Relaxed structures from a DFT study of antisite disorder in VSi2 (P6222); long-range order parameter 0.90, where 1 is ordered and 0 random

They can include metastable forms, forms that only their symmetry keeps from distorting, and reference structures, such as a clean host or a free molecule. Many lattices were held, and may come from another functional. Learned potentials proposed many of the starting structures, and made any amorphous part.

A periodic cell (126 Si and 63 V atoms), relaxed in PBEsol with the lattice free:
189
Lattice="-11.3457 3.9124 0.01 2.2791 3.9094 -12.7391 -6.8049 -11.7457 -6.3693" pbc="T T T"
V -10.159 -5.897 -18.032
V -5.659 -5.87 -18.039
Si -12.512 -4.656 -17.992
Si -7.895 -4.565 -18.026
Si -14.768 -3.268 -18.032
V -6.776 -7.828 -15.875
Si -9.056 -6.536 -15.919
Si -4.533 -6.545 -15.93
Si -11.35 -5.243 -15.883
Si -6.783 -5.198 -15.906
V -13.613 -3.918 -15.889
V -9.071 -3.923 -15.933
V -4.516 -3.929 -15.929
Si -11.326 -2.663 -15.935
Si -6.792 -2.656 -15.914
Si -2.244 -2.66 -15.908
Si -13.586 -1.295 -15.932
Si -9.048 -1.298 -15.936
Si -4.518 -1.322 -15.914
V -11.315 -0.015 -15.923
V -6.778 -0.034 -15.891
Si -1.068 0.605 -13.855
Si -5.61 3.062 -13.862
Si -7.928 -8.457 -13.759
Si -10.168 -7.171 -13.809
Si -5.607 -7.2 -13.796
V -7.907 -5.886 -13.805
Si -14.723 -4.588 -13.773
Si -5.63 -4.565 -13.788
Si -10.206 -4.545 -13.785
Si -12.42 -3.28 -13.78
Si -7.941 -3.298 -13.804
Si -3.368 -3.315 -13.791
V -14.713 -1.983 -13.825
V -10.212 -1.951 -13.85
V -5.675 -1.984 -13.807
Si -7.969 -0.651 -13.806
Si -3.399 -0.701 -13.812
Si -12.498 -0.643 -13.804
Si -10.176 0.638 -13.799
Si -5.63 0.557 -13.778
V -12.456 1.948 -13.793
V -7.934 1.929 -13.772
Si -10.203 3.271 -13.785
Si -7.888 4.542 -13.777
V -12.46 -5.896 -13.742
V -3.308 1.863 -13.735
V -5.826 4.71 -12.176
Si -5.598 -8.476 -11.663
Si -9.965 -8.361 -11.665
Si -7.862 -7.15 -11.658
V -10.156 -5.861 -11.678
V -5.665 -5.88 -11.66
Si -7.929 -4.553 -11.663
V -3.527 -4.64 -11.653
Si -14.73 -3.274 -11.667
Si -5.687 -3.302 -11.653
V -10.086 -3.173 -11.661
V -12.49 -1.956 -11.666
V -7.932 -1.983 -11.684
V -3.455 -2.003 -11.677
Si -1.157 -0.777 -11.66
Si -5.744 -0.705 -11.662
Si -10.241 -0.642 -11.701
Si -3.635 0.495 -11.666
Si -12.579 0.574 -11.668
Si -8.002 0.634 -11.668
Si -1.543 1.74 -11.669
V -5.72 1.902 -11.674
V -10.229 1.976 -11.659
Si -3.656 3.327 -11.702
Si 1.176 3.309 -11.658
Si -10.237 4.572 -11.705
V -8.018 5.918 -11.695
Si -12.44 -7.101 -11.64
V -14.695 -5.9 -11.65
Si -12.379 -4.505 -11.649
Si -7.909 3.33 -11.607
Si -1.136 4.535 -11.636
V -6.785 5.29 -9.694
V -11.285 -7.876 -9.578
Si -11.298 -5.207 -9.552
Si -11.396 -2.667 -9.607
Si -2.306 -2.647 -9.554
Si -9.113 -1.367 -9.612
V -2.309 0.036 -9.579
Si -9.113 1.269 -9.56
Si -6.831 2.656 -9.564
Si -6.772 -10.467 -9.536
Si -9.035 -9.132 -9.518
V -6.767 -7.841 -9.538
Si -13.576 -6.594 -9.529
Si -9.03 -6.562 -9.533
Si -4.497 -6.519 -9.546
Si -15.854 -5.206 -9.54
Si -6.794 -5.198 -9.517
V -13.597 -3.956 -9.517
V -9.048 -3.945 -9.495
V -4.554 -3.902 -9.484
Si -6.816 -2.655 -9.515
Si -13.632 -1.298 -9.544
Si -4.581 -1.278 -9.534
V -11.378 -0.017 -9.499
V -6.873 -0.021 -9.541
Si -4.569 1.295 -9.536
Si -0.015 1.372 -9.522
Si -11.379 2.668 -9.532
Si -2.299 2.668 -9.486
V -4.525 3.911 -9.546
V -9.129 3.953 -9.539
Si -9.055 6.537 -9.505
Si -10.52 -1.748 -7.509
Si -5.739 0.646 -7.455
V -7.988 1.911 -7.466
Si -5.748 3.332 -7.509
Si -7.915 4.583 -7.482
V -10.198 -9.822 -7.39
V -5.662 -9.764 -7.428
Si -7.93 -8.459 -7.412
Si -12.398 -8.446 -7.435
Si -10.155 -7.198 -7.418
Si -5.643 -7.177 -7.42
Si -14.727 -7.093 -7.43
V -12.452 -5.864 -7.415
V -7.924 -5.881 -7.397
V -3.41 -5.859 -7.401
Si -10.2 -4.6 -7.408
Si -5.701 -4.559 -7.39
Si -14.791 -4.538 -7.403
Si -12.552 -3.319 -7.398
Si -7.887 -3.311 -7.371
Si -3.442 -3.224 -7.397
V -5.684 -1.938 -7.393
V -1.161 -1.925 -7.431
Si -7.972 -0.681 -7.396
Si -3.447 -0.603 -7.437
Si -12.683 -0.528 -7.425
Si -1.131 0.655 -7.426
Si -10.235 0.758 -7.444
V -3.438 1.986 -7.379
V 1.13 1.963 -7.394
Si -10.249 3.317 -7.416
Si -5.222 2.111 -5.446
Si -7.964 3.27 -5.378
Si -5.638 -8.459 -5.306
Si -12.512 -7.221 -5.309
Si -7.95 -7.198 -5.287
V -14.748 -5.915 -5.304
V -10.185 -5.866 -5.297
V -5.64 -5.877 -5.287
Si -12.436 -4.553 -5.286
Si -7.897 -4.568 -5.27
Si -3.363 -4.546 -5.289
Si -14.755 -3.277 -5.279
Si -5.688 -3.281 -5.283
Si -10.153 -3.245 -5.27
V -12.42 -1.929 -5.337
V -3.407 -1.927 -5.296
Si -5.66 -0.665 -5.26
Si -1.066 -0.636 -5.303
Si -7.942 0.611 -5.326
Si -3.279 0.598 -5.307
Si -12.478 0.655 -5.287
V -10.213 1.945 -5.311
V -1.078 1.963 -5.283
Si -10.197 4.549 -5.271
V -7.926 -1.981 -5.247
Si -10.164 -0.646 -5.243
Si -6.655 2.528 -3.386
Si -9.091 1.234 -3.269
V -4.522 -3.943 -3.183
Si -11.337 -2.654 -3.171
Si -6.775 -2.671 -3.151
Si -2.246 -2.627 -3.205
Si -13.588 -1.294 -3.174
Si -4.528 -1.303 -3.155
V -6.792 -0.019 -3.161
V -2.243 0.006 -3.185
Si -11.321 2.628 -3.181
Si -9.073 -1.33 -3.144
V -11.325 -0.001 -3.14
Si -4.505 1.242 -3.135
V -9.026 3.839 -3.147
Si -7.845 2.177 -1.347
Si -3.328 -0.702 -1.051
Si -1.115 0.655 -1.056
V -12.437 1.969 -1.09
Si -10.323 3.36 -1.054
Si -5.616 0.547 -1.022

A periodic cell (126 Si and 63 V atoms), relaxed in PBEsol with the lattice free:
189
Lattice="-2.296 3.9121 12.7553 11.2709 -3.9334 6.3469 6.7683 11.7667 -0.0308" pbc="T T T"
Si 5.593 8.42 0.956
Si 1.091 0.662 1.097
V 3.354 1.966 1.075
Si 3.344 4.554 1.058
V 5.589 5.854 1.137
V 7.877 9.821 1.065
Si 9.012 6.566 3.138
Si 4.512 9.125 3.116
Si 4.497 -1.295 3.162
V 2.24 -0.008 3.187
Si -0.021 1.277 3.189
Si 4.497 1.268 3.167
Si 2.248 2.647 3.186
Si 6.756 2.63 3.176
V 4.503 3.93 3.186
Si 2.259 5.226 3.157
Si 6.773 5.196 3.218
Si 4.501 6.584 3.208
V 6.741 7.862 3.184
Si 9.014 9.097 3.169
Si 6.752 10.487 3.162
Si 12.398 8.484 5.246
V 7.862 -1.971 5.291
Si 5.601 -0.657 5.286
Si 10.097 -0.652 5.294
Si 3.394 0.627 5.301
Si 7.876 0.649 5.291
V 5.627 1.948 5.276
V 10.149 1.943 5.263
V 1.12 1.954 5.293
V 8.024 3.205 5.266
Si 3.401 3.251 5.3
Si 12.372 3.288 5.278
Si 1.282 4.502 5.265
Si 5.717 4.533 5.314
Si 10.136 4.595 5.267
V 3.412 5.862 5.305
V 7.918 5.872 5.299
V 12.401 5.859 5.269
V 10.27 7.117 5.268
Si 5.627 7.197 5.312
Si 14.62 7.175 5.259
Si 7.967 8.44 5.283
Si 3.438 8.505 5.268
V 5.642 9.784 5.265
V 10.147 9.796 5.285
Si 7.861 11.106 5.264
Si 5.616 12.403 5.276
Si 10.056 3.246 7.331
V 10.121 -1.974 7.407
Si 7.889 -0.654 7.408
Si 12.392 -0.641 7.421
Si 5.597 0.627 7.411
Si 10.101 0.621 7.401
V 7.842 1.931 7.435
V 3.349 1.955 7.423
V 12.362 1.955 7.387
Si 1.119 3.286 7.378
Si 5.626 3.257 7.41
Si 14.658 3.253 7.399
Si 12.356 4.545 7.399
Si 3.331 4.571 7.422
Si 7.795 4.555 7.363
V 1.056 5.891 7.356
V 5.6 5.882 7.436
V 14.626 5.868 7.369
Si 3.361 7.229 7.402
Si 7.894 7.204 7.415
Si 12.345 7.191 7.388
Si 16.911 7.178 7.394
Si 5.582 8.496 7.419
Si 10.108 8.464 7.392
Si 14.605 8.465 7.37
V 3.351 9.815 7.377
V 7.866 9.8 7.371
V 12.391 9.811 7.394
Si 5.602 11.124 7.359
Si 10.162 11.109 7.392
Si 7.865 12.389 7.368
V 5.661 13.762 7.424
V 10.077 5.835 7.522
Si 6.739 10.436 9.436
Si 9.009 -1.281 9.509
V 11.255 0.04 9.544
Si 8.981 1.249 9.505
Si 4.497 1.265 9.538
Si 6.703 2.622 9.545
Si 11.308 2.64 9.467
V 13.488 3.923 9.525
Si 8.993 4.137 9.516
Si 2.197 5.244 9.517
Si 11.343 5.287 9.527
Si 4.442 6.618 9.539
Si 13.53 6.579 9.51
V 2.189 7.842 9.528
V 15.765 7.838 9.492
V 11.265 7.863 9.544
Si 13.513 9.119 9.502
Si 9.02 9.179 9.498
Si 11.282 10.48 9.518
V 9.011 11.748 9.504
V 4.471 11.771 9.489
Si 6.743 12.863 9.526
V 6.761 0.012 9.556
Si 2.291 2.558 9.557
Si -0.051 3.612 9.589
V 4.454 3.926 9.556
Si 6.649 5.265 9.565
Si 8.997 6.719 9.568
V 6.729 7.89 9.589
Si 4.424 9.223 9.561
Si 10.127 -0.725 11.631
Si 10.368 1.839 11.605
V 7.898 5.833 11.65
Si 14.635 7.202 11.627
Si 8.092 8.364 11.647
V 10.143 9.803 11.642
V 14.656 9.838 11.582
Si 12.372 11.121 11.644
Si 7.94 11.159 11.634
Si 10.165 12.411 11.64
V 7.796 13.719 11.617
Si 7.856 0.656 11.705
V 5.61 1.961 11.665
Si 3.295 3.276 11.677
Si 12.503 3.302 11.667
Si 5.625 4.538 11.684
Si 1.051 4.6 11.722
Si 10.155 4.584 11.718
V 3.314 5.898 11.657
V 12.381 5.851 11.657
Si 5.576 7.086 11.667
Si 1.033 7.208 11.691
Si 10.2 7.166 11.681
Si 3.225 8.451 11.723
Si 12.447 8.49 11.671
Si 5.969 9.588 11.666
V 3.841 10.796 11.674
Si 5.557 12.527 11.656
Si -1.228 3.302 11.767
Si 7.829 3.255 11.759
V 14.682 8.556 13.746
V 7.792 9.767 13.702
Si 7.858 -0.664 13.786
Si 5.571 0.637 13.804
Si 10.104 0.682 13.801
V 3.33 1.956 13.787
Si 1.084 3.262 13.813
Si 5.604 3.268 13.805
Si 10.065 3.251 13.844
Si 3.294 4.553 13.791
Si 7.807 4.569 13.834
Si 12.321 4.562 13.783
V 5.579 5.865 13.794
V 10.112 5.877 13.8
Si 3.337 7.172 13.824
Si 7.861 7.177 13.776
Si 12.428 7.215 13.812
Si 5.526 8.452 13.846
Si 10.088 8.48 13.783
V 12.364 9.806 13.787
Si 5.492 11.085 13.779
Si 10.127 11.122 13.752
Si 7.765 12.381 13.751
V 7.844 1.944 13.872
V 8.967 11.765 15.838
Si 6.696 2.648 15.945
Si 11.22 2.682 15.916
V 4.443 3.9 15.912
V 8.951 3.927 15.937
Si 6.676 5.236 15.93
Si 11.227 5.201 15.91
Si 8.974 6.572 15.904
V 6.724 7.826 15.861
V 11.214 7.834 15.915
Si 13.479 9.103 15.9
Si 8.935 9.165 15.883
Si 15.639 10.362 15.851
Si 11.232 10.473 15.891
V 13.503 11.773 15.916
Si 11.218 13.035 15.888
Si 8.943 1.331 15.986
Si 13.53 6.579 15.957
Si 10.119 4.549 18.035
V 12.326 5.854 18.039
Si 12.552 8.358 18.024
V 14.612 9.824 18.024
Si 7.848 0.632 18.067
V 10.095 1.967 18.078

A periodic cell (126 Si and 63 V atoms), relaxed in PBEsol with the lattice free:
189
Lattice="-4.5198 -0.0167 12.7682 11.2934 -3.9268 6.3872 6.7744 11.7472 -0.0175" pbc="T T T"
Si 5.584 8.503 0.991
Si 1.097 0.633 1.055
V 3.372 1.95 1.064
Si 3.237 4.47 1.083
Si 5.485 5.768 1.081
V 7.866 9.766 1.077
Si 6.82 8.046 3.103
Si 4.543 -1.272 3.181
V 2.257 0.006 3.184
V 6.775 0 3.205
Si -0.007 1.327 3.183
Si 4.515 1.278 3.186
Si 2.256 2.637 3.2
Si 6.77 2.631 3.204
V 4.516 3.943 3.172
V 9.011 3.909 3.182
Si 2.241 5.177 3.21
Si 4.471 6.532 3.199
Si 9.055 6.508 3.232
V 11.27 7.838 3.188
Si 4.464 9.169 3.173
Si 9.103 9.163 3.16
Si 6.765 10.615 3.162
Si 6.792 5.161 3.279
V 5.687 9.754 5.241
V 7.905 -1.972 5.319
Si 10.148 -0.653 5.323
Si 1.114 -0.638 5.316
Si 5.624 -0.636 5.312
Si -1.107 0.631 5.305
Si 3.413 0.649 5.3
Si 7.935 0.629 5.317
V 5.658 1.933 5.31
V 10.175 1.941 5.301
V 1.12 1.955 5.32
V 12.516 3.196 5.322
Si 3.371 3.27 5.318
Si 7.888 3.264 5.325
Si 1.169 4.54 5.346
Si 10.229 4.518 5.327
V 3.409 5.877 5.269
V 12.441 5.854 5.338
Si 5.7 7.148 5.341
Si 10.158 7.16 5.323
Si 14.652 7.175 5.304
Si 3.438 8.446 5.293
Si 7.95 8.443 5.333
Si 12.445 8.469 5.278
V 10.155 9.789 5.272
Si 5.622 4.519 5.353
V 7.924 5.833 5.375
V 5.648 -1.951 7.393
V 10.151 -1.967 7.439
Si 3.404 -0.624 7.408
Si 7.921 -0.648 7.444
Si 1.101 0.639 7.447
Si 5.63 0.633 7.442
Si 10.128 0.621 7.45
V -1.126 1.936 7.441
V 7.895 1.94 7.444
V 3.402 1.959 7.431
Si 10.192 3.245 7.439
Si 1.197 3.293 7.449
Si 14.5 3.274 7.394
Si 12.366 4.548 7.439
V 3.5 4.635 7.438
V 1.135 5.883 7.448
V 14.684 5.862 7.441
Si 3.413 7.191 7.429
Si 7.937 7.178 7.44
Si 12.451 7.205 7.393
Si 16.949 7.189 7.418
Si 5.636 8.475 7.417
Si 10.2 8.508 7.366
Si 14.664 8.478 7.411
V 3.382 9.769 7.368
V 7.932 9.79 7.403
Si 5.648 11.053 7.405
Si 12.395 -0.683 7.453
V 12.384 1.91 7.496
Si 5.644 3.246 7.466
Si 7.882 4.52 7.459
V 5.66 5.848 7.46
V 10.199 5.885 7.496
Si 6.789 -2.606 9.538
Si 4.539 -1.258 9.497
Si 2.277 5.193 9.538
Si 8.952 6.439 9.531
V 6.81 7.826 9.548
V 15.783 7.836 9.544
Si 8.985 9.115 9.493
V 4.511 9.208 9.532
Si 6.751 10.427 9.544
Si 9.027 -1.287 9.574
V -2.262 -0.019 9.565
V 2.25 -0.049 9.584
V 6.758 -0.022 9.589
V 11.281 -0.02 9.592
Si -0.006 1.26 9.573
Si 4.508 1.266 9.571
Si 9.02 1.257 9.57
Si 2.262 2.648 9.56
Si 6.778 2.609 9.589
Si 11.276 2.57 9.593
V -0.012 3.89 9.562
V 4.525 3.889 9.632
V 9.028 3.866 9.57
V 13.572 3.885 9.579
Si 11.28 5.021 9.594
Si 6.759 5.14 9.579
Si 4.503 6.535 9.557
Si 13.586 6.498 9.572
Si 11.286 7.592 9.588
V 2.253 7.855 9.56
Si 1.171 4.542 11.631
V 7.912 5.906 11.646
Si 1.172 7.157 11.639
V 7.892 -1.986 11.687
Si 3.238 -1.859 11.661
Si 10.137 -0.663 11.716
Si 0.979 -0.581 11.692
Si 5.667 -0.65 11.736
Si -1.154 0.645 11.709
Si 7.931 0.623 11.699
Si 3.386 0.703 11.691
V 5.621 1.934 11.708
V 10.17 1.915 11.699
V 1.117 1.96 11.707
Si -1.157 3.256 11.694
Si 3.361 3.274 11.718
Si 7.89 3.252 11.706
Si 12.394 3.253 11.694
Si 5.701 4.545 11.748
Si 10.127 4.529 11.721
V 3.416 5.852 11.672
V 12.38 5.878 11.675
Si 10.121 7.141 11.736
Si 5.594 7.196 11.667
Si 14.655 7.168 11.672
Si 7.813 8.445 11.711
Si 3.409 8.482 11.662
V 5.637 9.789 11.727
Si 3.375 11.048 11.686
Si 12.482 8.463 11.753
Si 3.466 7.175 13.744
Si 7.878 -3.297 13.821
Si 7.93 -0.659 13.831
Si -1.109 -0.646 13.842
Si 1.109 0.612 13.843
Si 5.639 0.632 13.841
Si 10.145 0.614 13.838
V 3.385 1.944 13.839
V 7.921 1.938 13.806
Si 1.125 3.18 13.848
Si 10.164 3.246 13.822
Si 5.71 3.272 13.844
Si 3.418 4.54 13.821
Si 12.394 4.535 13.804
V 7.975 4.621 13.822
V 10.171 5.874 13.825
Si 7.914 7.174 13.826
Si 12.448 7.165 13.842
Si 5.627 8.459 13.818
V 7.943 9.784 13.784
V 5.662 -1.979 13.88
Si 3.429 -0.658 13.885
V 5.647 5.878 13.869
Si 10.194 8.489 13.889
Si 6.796 2.618 15.947
Si 11.302 2.615 15.945
V 9.035 3.89 15.949
Si 9.012 6.494 15.945
Si 13.567 6.504 15.937
Si 6.78 -2.679 15.967
Si 4.526 -1.314 15.994
Si 9.025 -1.3 15.959
V 6.771 -0.034 15.956
Si 4.52 1.253 15.956
Si 9.022 1.289 15.975
Si 6.796 5.157 15.98
Si 11.299 5.167 15.953
V 11.302 7.793 15.976
Si 9.03 9.083 15.951
Si 5.676 -3.303 18.087
V 7.895 -1.989 18.089
Si 7.91 0.622 18.102
V 10.221 1.905 18.135
Si 10.177 4.522 18.071
V 12.396 5.841 18.082
